Relaxed structures from a DFT study of gaseous AlH2(OEt); name: ethoxodihydridoaluminium

They can include metastable forms and fragments. An ion may have rearranged or come apart. Learned potentials proposed many of the starting structures.

The neutral form of AlH2(OEt) (1 Al, 2 C, 7 H and 1 O atoms, singlet), relaxed in ωB97X-D3(BJ):
11
pbc="F F F"
Al -2.146 -0.525 0.317
H -2.168 -0.463 1.898
H -3.288 -1.148 -0.569
C 1.58 -0.156 -0.352
C 0.379 0.717 -0.031
O -0.812 0.119 -0.497
H 2.505 0.331 -0.033
H 1.635 -0.342 -1.427
H 1.503 -1.12 0.16
H 0.487 1.693 -0.518
H 0.326 0.896 1.052

The cation of AlH2(OEt) (1 Al, 2 C, 7 H and 1 O atoms, charge +1, doublet), relaxed in ωB97X-D3(BJ):
11
pbc="F F F"
Al -2.088 -0.745 0.301
H -2.068 -1.52 1.65
H -2.776 -0.637 -1.091
C 1.33 -0.217 -0.416
C 0.472 0.874 0.16
O -0.831 0.572 0.403
H 2.347 0.15 -0.562
H 0.945 -0.54 -1.387
H 1.374 -1.074 0.262
H 0.445 1.819 -0.437
H 0.85 1.318 1.115

The anion of AlH2(OEt) (1 Al, 2 C, 7 H and 1 O atoms, charge -1, doublet), relaxed in ωB97X-D3(BJ):
11
pbc="F F F"
Al 0.106 -0.156 -2.373
H 0.966 0.89 -3.278
H -1.517 0.051 -2.499
C 0.188 0.272 1.68
C -0.106 -0.492 0.393
O 0.581 0.068 -0.674
H 1.263 0.262 1.885
H -0.337 -0.172 2.535
H -0.126 1.315 1.578
H -1.197 -0.489 0.218
H 0.178 -1.551 0.536
